Relaxed structures: amorphous Co56B27Fe17

A learned potential made each cell by melting and quenching, and DFT then relaxed it at 0 K.

A cell of the glass, with its volume free (B27Co55Fe17), relaxed in r2SCAN:
99
Lattice="9.7915 0 0 0 9.7915 0 0 0 9.7915" pbc="T T T"
Fe 4.751 1.682 0.048
B 6.617 0.521 0.132
Co 8.181 1.779 0.385
Fe 9.084 9.2 0.413
B 3.305 0.099 0.526
Co 8.164 4.324 0.529
Co 4.902 6.859 0.538
Co 2.184 1.842 0.571
Fe 1.749 4.507 0.617
B 0.338 1.198 0.801
B 3.194 8.113 0.893
Co 8.621 6.905 0.987
Co 6.255 3.024 1.226
B 6.688 7.032 1.272
Co 5.111 9.094 1.324
Fe 1.304 7.098 1.43
B 9.789 5.277 1.65
Co 0.043 3.101 1.689
Co 1.59 9.513 1.666
Fe 3.746 3.462 1.777
Co 5.948 5.159 1.861
Fe 3.405 5.896 1.983
Co 6.546 0.966 2.145
Co 3.913 1.132 2.309
B 9.482 8.429 2.26
Co 7.386 8.571 2.361
B 7.925 2.46 2.491
Co 9.087 0.697 2.565
Fe 1.562 1.817 2.911
Fe 8.123 4.635 2.879
Fe 5.49 7.224 3.021
Co 3.262 8.275 2.989
Co 1.486 4.746 3.099
Co 9.697 6.681 3.245
B 4.633 4.646 3.351
Co 5.858 3.003 3.516
B 1.929 6.78 3.559
Co 5.315 9.575 3.848
B 8.696 8.526 3.907
Co 0.935 8.996 3.879
Co 9.26 2.756 4.049
Co 3.282 2.961 4.073
B 8.039 6.657 4.227
Co 3.128 0.427 4.415
Co 7.417 1.029 4.417
Co 6.41 5.407 4.398
Co 3.746 6.118 4.364
B 1.318 3.501 4.664
B 9.322 0.223 4.85
B 4.449 7.952 4.857
Co 6.814 8.029 4.907
Co 9.101 5.042 5.001
Co 1.275 1.531 5.257
Fe 1.608 5.588 5.437
Fe 2.33 7.991 5.364
Co 5.197 1.714 5.464
Co 7.408 3.332 5.496
Fe 4.633 4.196 5.501
Co 9.445 7.522 5.584
B 5.395 6.55 5.666
B 6.225 0.022 5.823
B 8.954 1.629 5.798
B 3.27 1.442 6.243
Co 2.565 3.334 6.331
Co 4.272 9.344 6.311
Co 0.146 3.435 6.422
Co 7.572 6.237 6.369
Co 0.762 9.427 6.552
Co 8.045 9.525 6.557
B 6.447 2.418 6.902
B 9.69 5.831 6.875
Co 3.714 6.754 6.86
Co 5.755 5.087 7.242
Fe 6.052 7.847 7.308
B 2.688 8.621 7.379
Co 4.622 2.778 7.541
Co 1.193 7.27 7.542
Co 1.232 1.655 7.648
Co 8.329 1.958 7.631
B 3.728 4.757 7.619
Co 1.656 4.948 7.734
Co 6.019 0.658 7.848
Fe 8.301 4.478 7.766
Fe 8.592 7.657 8.02
Co 3.329 0.805 8.194
B 4.722 6.286 8.505
B 7.902 0.143 8.618
B 9.569 0.875 8.844
Co 6.607 3.18 8.78
Co 2.792 3.254 8.788
Fe 4.239 8.551 8.805
Co 0.189 3.12 9.066
Fe 1.537 9.258 9.076
Co 0.037 5.678 9.188
Co 6.878 5.925 9.187
Co 2.714 6.535 9.288
B 0.391 7.613 9.411
Co 6.822 8.367 9.515
Co 4.675 4.461 9.557

A cell of the glass, with its volume free (B27Co57Fe17), relaxed in r2SCAN:
101
Lattice="9.8684 0 0 0 9.8684 0 0 0 9.8684" pbc="T T T"
Co 9.704 1.793 0.146
Co 9.851 9.034 0.08
B 1.452 0.56 0.174
B 8.043 3.183 0.193
Fe 2.203 7.856 0.237
Co 8.622 6.794 0.509
Co 5.961 3.045 0.588
B 0.739 6.228 0.612
B 8.377 0.376 0.711
B 5.576 4.983 0.786
Co 4.136 6.413 0.803
Co 6.411 6.909 0.925
Co 3.242 0.194 1.018
B 4.194 2.05 0.953
Fe 1.503 3.849 0.985
B 4.457 8.434 1.206
Co 5.736 0.464 1.262
B 9.316 3.37 1.465
Fe 7.565 4.652 1.627
Co 3.903 3.903 1.692
B 1.404 9.364 1.718
Co 7.819 8.758 1.904
Co 1.415 1.665 2.032
Fe 7.817 1.933 2.015
Co 2.262 5.836 1.951
Co 0.419 7.675 2.179
Co 9.829 5.216 2.479
B 4.403 9.539 2.594
Co 5.482 5.391 2.77
Co 3.015 7.999 2.771
Fe 9.456 0.324 2.938
Co 3.883 1.614 2.943
Fe 5.622 7.861 2.866
Co 5.878 2.893 2.976
Co 7.804 6.639 3.048
Co 2.084 3.559 3.279
B 3.581 5.091 3.436
Fe 9.612 3.051 3.501
Co 6.767 0.248 3.602
Fe 2.227 0.164 3.723
B 9.524 6.975 3.932
B 8.402 8.481 3.882
B 4.031 3.338 3.958
Co 7.428 4.253 4.011
Co 1.625 6.388 4.228
B 6.339 6.167 4.342
Co 4.563 9.309 4.508
B 0.965 4.5 4.627
Co 4.222 6.693 4.631
Co 0.437 8.621 4.598
Co 7.865 2.019 4.666
Co 6.695 8.017 4.95
Co 5.331 1.81 4.966
Co 9.113 5.366 4.978
Co 0.539 1.147 5.12
Fe 5.324 4.512 5.135
Co 2.93 4.495 5.294
Co 2.841 2.078 5.356
Co 2.662 8.431 5.486
B 6.181 0.008 5.646
Co 8.334 9.719 5.627
Co 0.167 3.318 6.037
B 1.047 7.355 6.042
B 2.239 0.41 6.321
Co 8.86 7.399 6.3
Co 7.224 3.616 6.352
Fe 6.692 6.129 6.42
B 8.852 1.679 6.473
Co 1.226 5.507 6.616
Co 4.691 7.866 6.65
Co 4.367 0.315 6.753
Fe 4.667 2.889 6.891
Co 6.747 1.365 7.044
Co 3.986 5.59 7.054
Fe 0.625 9.121 7.057
Co 6.848 8.645 7.277
Co 2.472 3.597 7.427
Fe 8.875 5.154 7.364
B 3.01 1.648 7.48
B 5.723 4.591 7.455
Co 0.918 1.686 7.638
Co 2.408 7.508 7.649
Co 8.736 0.441 8.106
Co 8.654 2.891 8.108
B 0.653 3.829 8.133
B 8.772 8.362 8.194
B 6.236 3.037 8.322
B 7.849 6.875 8.29
Co 2.475 9.79 8.446
Co 0.235 6.906 8.484
Fe 5.712 6.626 8.557
B 3.66 6.573 8.8
Fe 4.822 1.318 8.898
Co 7.092 4.849 9.043
Co 2.025 5.381 9.017
Fe 4.286 4.215 9.108
Co 4.454 8.607 9.058
Co 7.197 1.435 9.42
Co 2.557 2.259 9.537
Fe 7.104 8.827 9.531
Co 9.512 4.641 9.697

A cell of the glass, with its volume free (B27Co55Fe17), relaxed in r2SCAN:
99
Lattice="9.8008 0 0 0 9.8008 0 0 0 9.8008" pbc="T T T"
Co 7.737 5.268 0.041
B 9.683 5.914 0.053
Co 5.641 4.036 0.169
Co 1.553 2.097 0.434
B 9.416 9.156 0.544
Fe 9.583 3.771 0.63
Co 1.727 9.221 0.551
B 5.34 9.628 0.998
Co 7.391 9.4 1.084
Co 6.169 1.734 1.238
Fe 4.406 5.819 1.24
B 2.383 7.2 1.159
Co 1.62 5.321 1.319
Co 8.831 1.574 1.366
B 7.521 3.495 1.399
Co 0.312 7.324 1.394
B 2.758 2.96 1.729
Co 7.624 7.12 1.741
Co 3.981 8.238 1.665
B 5.978 8.15 1.871
Fe 3.621 0.842 2.01
Co 4.687 3.378 2.122
Co 6.488 5.063 2.256
Co 8.946 5.237 2.427
B 8.924 3.214 2.595
Co 9.383 9.305 2.593
B 2.995 4.463 2.699
Co 1.415 1.149 2.778
Co 1.081 3.543 2.772
B 7.67 0.59 2.874
Fe 1.764 8.553 2.981
Co 5.752 9.743 3.05
Co 3.159 6.405 3.146
B 9.141 7.304 3.231
Fe 7.049 2.644 3.272
B 5.117 1.863 3.386
Co 5.575 7.042 3.463
B 7.571 6.398 3.626
Co 0.899 6.136 3.738
Fe 3.187 2.635 3.82
Co 4.756 4.787 4.032
Fe 9.208 1.496 4.064
Co 3.794 8.504 4.051
Fe 7.694 8.542 4.125
B 1.258 2.624 4.569
Co 9.362 3.879 4.614
Co 7.137 4.661 4.552
B 2.298 7.318 4.74
Co 4.104 0.762 4.814
Fe 2.22 4.646 4.9
Fe 6.813 0.885 5.053
Fe 0.287 8.462 5.107
Co 8.885 6.287 5.246
Fe 1.646 0.692 5.309
Co 5.395 2.753 5.291
B 7.739 2.815 5.387
Co 5.596 8.789 5.509
Co 6.588 6.761 5.587
Co 3.977 6.444 5.76
B 4.043 4.252 5.885
Co 3.007 2.492 6.227
B 0.42 4.951 6.293
Fe 2.959 8.748 6.32
Fe 9.048 0.976 6.442
Co 1.47 6.701 6.394
Co 0.806 2.957 6.522
Co 5.878 4.784 6.453
Co 8.126 8.414 6.609
Co 8.324 4.155 6.959
B 6.688 0.019 7.06
Co 4.601 0.842 7.089
Fe 6.849 2.171 7.188
Co 2.644 4.807 7.319
Fe 9.28 6.421 7.625
Co 4.924 8.088 7.597
B 3.163 6.904 7.661
Co 0.53 8.717 7.736
Co 4.565 3.34 7.757
Co 6.896 6.408 7.883
Co 2.091 0.829 8.039
B 6.619 4.257 8.235
B 6.928 8.484 8.247
B 2.18 2.9 8.255
B 2.496 8.484 8.363
Co 9.705 2.257 8.495
Co 0.649 4.551 8.463
Co 4.645 5.75 8.472
Co 8.39 0.243 8.633
Co 6.082 0.408 8.977
B 5.746 2.324 8.976
Co 1.67 6.732 9.063
Co 7.652 2.748 9.309
B 0.416 0.598 9.419
Co 8.418 7.664 9.357
Co 3.907 9.459 9.35
B 3.631 7.411 9.472
Fe 3.849 1.993 9.654
Co 3.07 4.21 9.692
Co 5.82 7.669 9.769

A cell of the glass, with its volume free (B27Co57Fe17), relaxed in r2SCAN:
101
Lattice="9.8779 0 0 0 9.8779 0 0 0 9.8779" pbc="T T T"
B 7.175 0.624 0.08
Fe 5.22 1.984 0.069
Co 6.486 4.509 0.163
Co 1.317 4.684 0.341
B 3.176 3.75 0.408
Co 3.471 5.833 0.392
B 0.94 6.674 0.408
Fe 5.286 9.36 0.514
Co 7.578 2.536 0.581
B 1.267 1.619 0.724
Co 9.282 0.683 0.783
Co 8.841 4.611 0.856
Co 2.883 0.401 0.995
Fe 7.819 8.668 1.2
Co 5.652 6.936 1.276
Fe 4.865 3.892 1.743
Co 9.21 6.81 1.738
Fe 0.862 8.706 1.767
B 2.661 4.574 1.879
Co 3.595 8.096 1.885
Co 2.757 2.509 2.002
Co 0.473 2.983 2.07
Fe 7.159 0.821 2.214
Co 1.791 6.396 2.208
Co 4.806 1.282 2.291
B 8.335 3.345 2.395
Co 7.148 5.183 2.393
B 0.956 0.965 2.451
B 7.339 7.204 2.521
B 9.13 9.84 2.632
Co 5.643 8.941 2.796
Fe 4.124 5.813 2.914
Co 6.501 2.824 3.126
Co 9.713 4.965 3.119
B 2.143 8.159 3.461
Co 3.179 0.149 3.618
Co 9.002 1.772 3.624
Co 2.159 4.431 3.829
Co 7.923 8.708 3.771
B 5.795 4.598 3.902
Co 6.061 6.735 3.915
Co 4.163 2.993 3.989
Co 1.771 1.957 4.215
Co 0.526 7.067 4.17
Co 0.509 9.596 4.163
B 2.58 6.536 4.28
Co 4.037 7.943 4.342
Fe 8.035 4.061 4.437
Co 5.748 1.011 4.617
B 6.025 8.709 4.731
Co 8.205 6.489 4.798
B 3.612 1.48 5.225
B 9.825 5.361 5.247
Co 0.343 3.449 5.297
Co 4.347 5.146 5.271
B 9.108 8.308 5.296
B 0.213 1.247 5.424
B 6.598 5.425 5.522
Co 6.123 3.4 5.657
Fe 1.972 8.261 5.686
Co 1.885 5.593 5.912
B 3.485 6.883 5.949
Co 8.24 2.052 5.992
Co 2.711 3.27 6.137
Fe 5.583 7.211 6.174
Co 7.198 9.366 6.239
Fe 4.619 9.569 6.189
Co 2.265 0.595 6.461
B 6.43 1.383 6.563
Co 8.369 4.802 6.685
Fe 0.136 6.976 6.731
Co 9.68 9.505 6.784
B 4.649 4.021 6.938
Co 4.52 2.009 6.992
Co 0.56 1.987 7.241
Co 7.802 7.203 7.2
B 8.795 3.097 7.62
Fe 0.841 4.319 7.561
Co 6.248 5.296 7.63
Co 3.934 5.875 7.618
Co 3.401 8.167 7.612
B 1.412 8.618 7.778
Co 6.685 2.91 7.994
Co 5.954 0.444 8.262
Co 8.354 1.195 8.311
Co 1.769 6.465 8.394
Co 5.742 7.835 8.409
Fe 3.572 0.358 8.573
B 2.658 4.587 8.685
Co 7.793 8.935 8.732
B 8.062 4.27 8.776
Co 9.413 5.824 8.828
Co 1.108 0.436 8.932
Co 2.352 2.525 8.915
Co 4.557 3.978 8.905
B 5.259 6.002 9.298
Co 9.83 8.163 9.268
Fe 9.796 2.826 9.472
B 4.258 7.531 9.631
Fe 7.466 6.607 9.687
Fe 2.347 8.261 9.803
